Relaxed point defects in LuCaPd2 (P4/mmm)

Each is one defect in a periodic cell, named by the atoms that it adds and removes. Nearby atoms may have rearranged, and its site needn't be the most stable one. Unless it was free, the lattice is the bulk crystal's, which may come from another functional.

One interstitial H atom (Ca2HLu2Pd4), relaxed in r2SCAN with the lattice free:
9
Lattice="-3.4245 -3.4245 0 -6.849 0 0 17.1226 0 -7.1855" pbc="T T T"
Lu 10.31 -0.025 -7.169
Lu 13.734 -0.025 -7.169
Pd 5.173 -1.737 -5.636
Pd 8.597 -1.737 -5.511
H 1.748 -1.737 -3.577
Ca 3.461 -0.025 -3.577
Ca 6.885 -0.025 -3.577
Pd 1.748 -1.737 -1.643
Pd -1.676 -1.737 -1.518
